Relaxed point defects in C2SSeAl4 (P21)

Each is one defect in a periodic cell, named by the atoms that it adds and removes. Nearby atoms may have rearranged, and its site needn't be the most stable one. Unless it was free, the lattice is the bulk crystal's, which may come from another functional.

Al in place of one Se atom (Al33C16S8Se7, charge -1, atomic moments summing to 0.8 μB), relaxed in r2SCAN:
64
Lattice="-7.1953 -5.8052 6.072 7.1953 -5.8052 -6.072 7.1854 -5.8052 6.085" pbc="T T T"
Al 4.18 -6.783 -3.4
Se 6.288 -5.815 -2.533
Al 5.978 -9.13 -2.289
Al 2.45 -6.329 -0.73
S 2.698 -8.743 -0.505
S 9.909 -8.747 -0.5
S 2.698 -2.93 -0.505
C 6.259 -8.718 -0.404
Al 6.557 -6.783 -0.241
Al 0.597 -9.716 0.234
Al 7.816 -9.687 0.277
Al 0.629 -3.929 0.292
C 0.916 -11.643 0.414
C 8.109 -11.615 0.418
C 0.947 -5.846 0.417
S 4.477 -11.648 0.481
S 11.654 -11.636 0.526
S 4.48 -5.832 0.511
Al 4.743 -9.255 0.721
Al 1.221 -12.066 2.295
Al 8.396 -12.018 2.312
Al 1.222 -6.264 2.293
Se 0.892 -8.73 2.531
Se 8.106 -8.685 2.531
C 4.427 -8.781 2.563
C -2.711 -8.725 2.591
C -2.712 -2.907 2.608
Se 0.917 -2.92 2.553
Al 4.214 -12.574 2.673
Al 4.154 -6.857 2.71
Al -2.993 -6.797 2.665
Al 2.989 -9.73 3.401
Al 10.187 -9.687 3.413
Al 3.045 -3.906 3.397
C 2.707 -11.648 3.474
Se 6.287 -11.555 3.544
C 9.899 -11.612 3.499
Se -0.898 -5.808 3.531
C 2.687 -5.826 3.494
Al 6.302 -5.841 3.558
Al 5.994 -14.955 3.763
Al -1.223 -9.149 3.776
Al 5.946 -8.86 3.809
Al 2.443 -12.154 5.324
Al -4.788 -6.336 5.317
Al 2.43 -6.322 5.36
S 2.715 -8.735 5.571
C 6.252 -14.498 5.674
C 6.248 -8.808 5.747
C -0.932 -8.722 5.656
Al 6.564 -12.578 5.783
Al 6.54 -6.881 5.848
Al -0.637 -6.789 5.809
Al 0.634 -9.681 6.336
C 0.944 -11.61 6.438
S 4.461 -11.657 6.583
Al 4.756 -15.031 6.81
Al 4.74 -9.271 6.85
Al -2.434 -9.232 6.809
Al 1.26 -11.984 8.331
C -2.719 -8.691 8.65
Se 0.931 -8.657 8.586
Al 2.995 -9.673 9.491
C 2.741 -11.606 9.56

Al in place of one Se atom (Al33C16S8Se7, charge -3), loosely relaxed in r2SCAN:
64
Lattice="-7.1953 -5.8052 6.072 7.1953 -5.8052 -6.072 7.1854 -5.8052 6.085" pbc="T T T"
Al 4.178 -6.784 -3.408
Se 6.295 -5.833 -2.514
Al 5.979 -9.116 -2.274
Al 2.434 -6.329 -0.747
S 9.912 -8.758 -0.503
S 2.692 -8.743 -0.515
S 2.69 -2.93 -0.516
C 6.262 -8.718 -0.381
Al 6.567 -6.78 -0.136
Al 0.586 -9.727 0.23
Al 7.82 -9.71 0.293
Al 0.608 -3.915 0.274
C 8.107 -11.642 0.403
C 0.933 -5.838 0.405
S 4.423 -5.82 0.443
S 4.488 -11.652 0.47
C 0.963 -11.627 0.474
S 11.642 -11.633 0.548
Al 4.739 -9.257 0.743
Al 1.254 -12.062 2.328
Al 8.377 -12.039 2.309
Al 1.2 -6.271 2.283
Se 0.889 -8.737 2.537
Se 8.141 -8.75 2.512
C -2.708 -8.738 2.605
C 4.41 -8.745 2.556
C -2.708 -2.908 2.611
Se 0.915 -2.915 2.561
Al 4.24 -12.579 2.672
Al -2.998 -6.806 2.667
Al 4.191 -6.773 2.689
Al 3.022 -9.729 3.402
Al 10.177 -9.713 3.399
Al 3.046 -3.934 3.391
C 2.747 -11.646 3.489
Se 6.29 -11.582 3.536
C 9.886 -11.636 3.487
Al 6.305 -5.894 3.493
Se -0.906 -5.81 3.529
C 2.639 -5.835 3.477
Al 5.922 -15.093 3.823
Al -1.219 -9.174 3.783
Al 5.95 -8.542 3.792
Al 2.469 -12.154 5.326
Al -4.82 -6.326 5.292
Al 2.432 -6.328 5.341
S 2.722 -8.734 5.578
C 6.24 -14.488 5.697
C 6.258 -8.752 5.741
C -0.929 -8.741 5.666
Al 6.552 -12.577 5.764
Al -0.641 -6.804 5.801
Al 6.604 -6.789 5.761
C 0.992 -11.616 6.43
Al 0.644 -9.703 6.357
S 4.472 -11.648 6.588
Al 4.757 -15.048 6.824
Al -2.44 -9.247 6.82
Al 4.771 -9.242 6.843
Al 1.184 -11.997 8.378
Se 0.909 -8.689 8.604
C -2.73 -8.692 8.652
C 2.761 -11.615 9.546
Al 2.993 -9.693 9.475

Al in place of one Se atom (Al33C16S8Se7, charge +2, atomic moments summing to 0.3 μB), loosely relaxed in r2SCAN:
64
Lattice="-7.1953 -5.8052 6.072 7.1953 -5.8052 -6.072 7.1854 -5.8052 6.085" pbc="T T T"
Al 4.15 -6.818 -3.379
Se 6.266 -5.816 -2.571
Al 5.969 -9.15 -2.306
Al 2.448 -6.337 -0.72
S 2.726 -8.743 -0.493
S 9.9 -8.742 -0.519
S 2.694 -2.953 -0.508
C 6.263 -8.722 -0.431
Al 6.555 -6.8 -0.28
C 0.803 -11.609 0.214
Al 7.81 -9.689 0.253
Al 0.701 -9.594 0.33
Al 0.628 -3.968 0.285
C 8.1 -11.614 0.403
C 0.936 -5.885 0.421
S 11.62 -11.677 0.542
S 4.45 -11.625 0.467
S 4.526 -5.833 0.561
Al 4.778 -9.218 0.728
Al 1.147 -12.018 2.219
Al 8.422 -12.017 2.281
Al 1.233 -6.242 2.306
Se 0.904 -2.893 2.504
Al 4.125 -12.566 2.6
C -2.718 -8.744 2.552
Se 0.894 -8.71 2.556
C 4.501 -8.714 2.601
Se 8.058 -8.679 2.554
Al -3.004 -6.823 2.637
C -2.724 -2.937 2.587
Al 4.169 -6.808 2.7
C 2.648 -11.608 3.406
Al 3.006 -9.685 3.404
Al 10.181 -9.694 3.394
Al 3.03 -3.878 3.404
Se 6.269 -11.662 3.529
C 9.887 -11.618 3.511
Se -0.908 -5.81 3.514
C 2.732 -5.805 3.501
Al 6.001 -14.54 3.655
Al -1.254 -9.154 3.766
Al 5.971 -9.103 3.809
Al 2.395 -12.152 5.281
Al -4.724 -6.403 5.307
Al 2.414 -6.341 5.353
C 6.271 -14.63 5.598
S 2.698 -8.757 5.562
C -0.945 -8.72 5.635
C 6.212 -8.891 5.72
Al 6.559 -12.625 5.807
Al -0.64 -6.791 5.783
Al 6.389 -7.031 6.081
Al 0.612 -9.693 6.294
C 0.91 -11.62 6.447
S 4.448 -11.719 6.544
Al 4.721 -15.081 6.78
Al 4.684 -9.354 6.838
Al -2.436 -9.236 6.777
Al 1.246 -12.028 8.303
C -2.744 -8.689 8.615
Se 0.936 -8.672 8.55
C 2.7 -11.63 9.549
Al 2.998 -9.695 9.493
Al -0.211 -11.152 10.469

Al in place of one Se atom (Al33C16S8Se7, charge +4, atomic moments summing to 0.3 μB), loosely relaxed in r2SCAN:
64
Lattice="-7.1953 -5.8052 6.072 7.1953 -5.8052 -6.072 7.1854 -5.8052 6.085" pbc="T T T"
Al 4.186 -6.842 -3.372
Se 6.287 -5.864 -2.523
Al 5.987 -9.211 -2.298
Al 2.38 -6.369 -0.732
S 2.58 -2.917 -0.571
S 2.714 -8.78 -0.466
S 9.937 -8.767 -0.508
C 6.292 -8.804 -0.43
Al 6.586 -6.891 -0.32
Al 0.619 -9.707 0.301
Al 7.844 -9.736 0.265
Al 0.602 -3.935 0.324
C 8.179 -11.656 0.434
C 0.873 -11.638 0.416
S 4.458 -11.814 0.487
S 11.696 -11.654 0.51
C 0.934 -5.847 0.46
S 4.542 -5.973 0.553
Al 4.786 -9.142 0.721
Al 1.215 -12.073 2.305
Al 8.438 -12.065 2.307
Al 1.23 -6.27 2.333
Se 8.057 -8.696 2.538
C -2.712 -8.765 2.636
Se 0.895 -8.757 2.6
C 4.513 -8.788 2.612
Al 4.08 -6.919 2.64
C -2.704 -2.96 2.61
Se 0.945 -2.941 2.553
Al 4.217 -12.552 2.742
Al -3.012 -6.842 2.701
Al 3.009 -9.737 3.403
Al 10.172 -9.738 3.384
Al 3.043 -3.924 3.389
C 2.703 -11.661 3.498
C 9.899 -11.662 3.513
C 2.761 -5.841 3.501
Se 6.311 -11.678 3.579
Se -0.898 -5.891 3.576
Al -1.249 -9.243 3.826
Al 5.984 -9.152 3.821
Al 6.027 -14.551 3.857
Al -4.911 -6.354 5.275
Al 2.447 -12.193 5.353
Al 2.497 -6.325 5.37
S 2.761 -8.734 5.554
C 6.254 -14.532 5.734
C 6.237 -8.767 5.704
C -0.962 -8.829 5.809
Al -0.52 -6.82 5.809
Al 6.545 -12.601 5.935
Al 6.517 -6.903 6.09
Al 0.81 -9.673 6.21
C 0.88 -11.615 6.462
S 4.455 -11.675 6.614
Al -2.713 -8.351 6.599
Al 4.731 -9.301 6.85
Al 4.744 -15.067 6.855
Al -1.334 -10.144 7.584
Al 1.292 -12.076 8.297
C -2.623 -8.783 8.572
Se 0.906 -8.771 8.62
Al 3.025 -9.727 9.521
C 2.675 -11.64 9.554

Al in place of one Se atom (Al33C16S8Se7, charge -2, atomic moments summing to 0.4 μB), loosely relaxed in r2SCAN:
64
Lattice="-7.1953 -5.8052 6.072 7.1953 -5.8052 -6.072 7.1854 -5.8052 6.085" pbc="T T T"
Al 4.177 -6.796 -3.393
Se 6.292 -5.824 -2.527
Al 5.978 -9.132 -2.285
Al 2.449 -6.335 -0.719
S 9.914 -8.751 -0.504
S 2.699 -8.744 -0.505
S 2.697 -2.932 -0.51
C 6.268 -8.722 -0.398
Al 6.582 -6.786 -0.213
Al 0.588 -9.709 0.229
Al 7.822 -9.71 0.282
Al 0.627 -3.914 0.284
C 0.911 -11.634 0.407
C 8.106 -11.64 0.418
C 0.942 -5.835 0.416
S 4.481 -11.639 0.472
S 4.482 -5.827 0.517
S 11.636 -11.636 0.553
Al 4.749 -9.242 0.731
Al 1.23 -12.057 2.286
Al 8.386 -12.034 2.323
Al 1.198 -6.263 2.293
Se 8.146 -8.75 2.508
Se 0.896 -8.733 2.533
C -2.706 -8.736 2.601
C 4.435 -8.737 2.563
C -2.71 -2.917 2.608
Se 0.913 -2.909 2.555
Al 4.227 -12.568 2.662
Al -2.998 -6.807 2.664
Al 4.15 -6.806 2.742
Al 3.018 -9.717 3.4
Al 10.191 -9.714 3.407
Al 3.041 -3.913 3.396
C 2.723 -11.634 3.457
Se 6.287 -11.564 3.54
C 9.9 -11.637 3.513
Al 6.338 -5.854 3.508
Se -0.902 -5.81 3.528
C 2.645 -5.822 3.494
Al 5.922 -15.038 3.811
Al -1.217 -9.161 3.78
Al 5.977 -8.672 3.795
Al 2.46 -12.15 5.304
Al -4.805 -6.334 5.293
Al 2.424 -6.328 5.358
S 2.721 -8.736 5.573
C 6.244 -14.481 5.693
C 6.254 -8.779 5.745
C -0.928 -8.736 5.662
Al 6.56 -12.569 5.772
Al -0.639 -6.802 5.806
Al 6.516 -6.836 5.822
C 0.98 -11.622 6.418
Al 0.64 -9.703 6.351
S 4.47 -11.652 6.579
Al 4.758 -15.033 6.82
Al 4.75 -9.263 6.842
Al -2.434 -9.232 6.819
Al 1.201 -12.009 8.351
C -2.735 -8.681 8.648
Se 0.91 -8.684 8.604
C 2.753 -11.62 9.547
Al 2.989 -9.694 9.477
